Relaxed structures from a DFT study of these cases:
- an inhibitor layer of HCOOH (bound by HCOOH → CHO2* + ½ H2) on bare Cu(111)
- a full inhibitor layer of HCOOH (bound by HCOOH → CHO2* + ½ H2) on bare Cu(111)

They can include metastable forms and reference structures, such as a clean host or a free molecule. Learned potentials proposed many of the starting structures, and made any amorphous part.

A slab (C9Cu108H9O18), relaxed in r2SCAN+rVV10 with the first 54 atoms held:
144
Lattice="13.0813 0 0 -6.5407 11.3288 0 0 0 22.5" pbc="T T F"
Cu 2.907 0 6
Cu 7.267 0 6
Cu 11.628 0 6
Cu 0.727 1.259 6
Cu 5.087 1.259 6
Cu 9.448 1.259 6
Cu -1.454 2.518 6
Cu 2.907 2.518 6
Cu 7.267 2.518 6
Cu 0.727 3.776 6
Cu 5.087 3.776 6
Cu 9.448 3.776 6
Cu -1.454 5.035 6
Cu 2.907 5.035 6
Cu 7.267 5.035 6
Cu -3.634 6.294 6
Cu 0.727 6.294 6
Cu 5.087 6.294 6
Cu -1.454 7.553 6
Cu 2.907 7.553 6
Cu 7.267 7.553 6
Cu -3.634 8.811 6
Cu 0.727 8.811 6
Cu 5.087 8.811 6
Cu -5.814 10.07 6
Cu -1.453 10.07 6
Cu 2.907 10.07 6
Cu 1.454 0 8.056
Cu 5.814 0 8.056
Cu 10.174 0 8.056
Cu -0.727 1.259 8.056
Cu 3.634 1.259 8.056
Cu 7.994 1.259 8.056
Cu 1.454 2.518 8.056
Cu 5.814 2.518 8.056
Cu 10.174 2.518 8.056
Cu -0.727 3.776 8.056
Cu 3.634 3.776 8.056
Cu 7.994 3.776 8.056
Cu -2.907 5.035 8.056
Cu 1.454 5.035 8.056
Cu 5.814 5.035 8.056
Cu -0.727 6.294 8.056
Cu 3.634 6.294 8.056
Cu 7.994 6.294 8.056
Cu -2.907 7.553 8.056
Cu 1.454 7.553 8.056
Cu 5.814 7.553 8.056
Cu -5.087 8.811 8.056
Cu -0.727 8.811 8.056
Cu 3.634 8.811 8.056
Cu -2.907 10.07 8.056
Cu 1.454 10.07 8.056
Cu 5.814 10.07 8.056
Cu 2.153 1.24 10.094
Cu 6.524 1.245 10.112
Cu 10.906 1.247 10.076
Cu -0.025 2.504 10.122
Cu 4.362 2.505 10.098
Cu 8.72 2.52 10.097
Cu 6.534 3.735 10.087
Cu 2.152 3.763 10.086
Cu 10.897 3.771 10.116
Cu -0.004 5.027 10.148
Cu 4.341 5.015 10.116
Cu 8.689 5.026 10.087
Cu -2.181 6.288 10.133
Cu 2.171 6.264 10.136
Cu 6.511 6.279 10.103
Cu 8.717 7.53 10.115
Cu 4.351 7.551 10.087
Cu -2.192 8.794 10.139
Cu 2.158 8.77 10.106
Cu 6.537 8.788 10.114
Cu -0.019 10.02 10.128
Cu -4.342 10.074 10.106
Cu 4.365 10.061 10.084
Cu -2.177 11.31 10.135
Cu 2.166 11.309 10.054
Cu 6.55 11.29 10.096
Cu -0.021 7.53 10.17
Cu 2.898 2.489 12.044
Cu 0.689 1.215 12.132
Cu 9.443 1.2 12.062
Cu 5.094 3.747 12.135
Cu 9.396 3.779 12.114
Cu 7.18 4.997 12.084
Cu 5.014 6.312 12.124
Cu 9.393 6.251 12.128
Cu 2.923 7.546 12.12
Cu 7.214 7.47 12.131
Cu -3.667 8.802 12.126
Cu 5.08 8.87 12.128
Cu -5.78 10.021 12.125
Cu 2.904 10.091 12.059
Cu 0.758 11.297 12.076
Cu 5.091 11.312 12.102
Cu 2.906 0.04 12.157
Cu 5.13 1.266 12.166
Cu 7.334 2.436 12.155
Cu 11.52 2.507 12.15
Cu 0.692 3.696 12.151
Cu 2.886 4.944 12.156
Cu -1.43 5.022 12.151
Cu 0.739 6.281 12.193
Cu -1.511 7.552 12.212
Cu 0.774 8.815 12.215
Cu -1.435 10.074 12.18
O 12.742 0.498 13.86
O 6.149 4.448 13.853
O 9.303 5.085 13.871
O 3.962 6.976 13.912
O -4.691 9.352 13.911
O 2.799 0.743 14.037
O 2.99 4.235 14.033
O 4.9 1.543 14.115
O 11.284 2.177 14.139
O 7.498 2.675 14.137
O 0.891 3.428 14.1
O -1.554 4.982 14.121
O 0.945 6.406 14.146
O 7.315 7.397 14.134
O 4.915 8.993 14.14
O -1.586 10.011 14.148
O -1.88 7.781 14.169
O 1.11 8.651 14.176
C 3.82 1.179 14.632
C 12.044 1.293 14.572
C 6.807 3.616 14.563
C 1.963 3.803 14.624
C -2.706 5.017 14.567
C 4.433 7.936 14.595
C 7.857 8.421 14.591
C 1.08 7.512 14.713
C -1.788 8.914 14.713
H 6.752 3.767 15.649
H 12.121 1.16 15.66
H 3.745 1.267 15.728
H 2.028 3.731 15.72
H -2.844 4.982 15.657
H 4.403 7.815 15.688
H 7.885 8.543 15.685
H 1.187 7.489 15.81
H -1.898 8.939 15.809
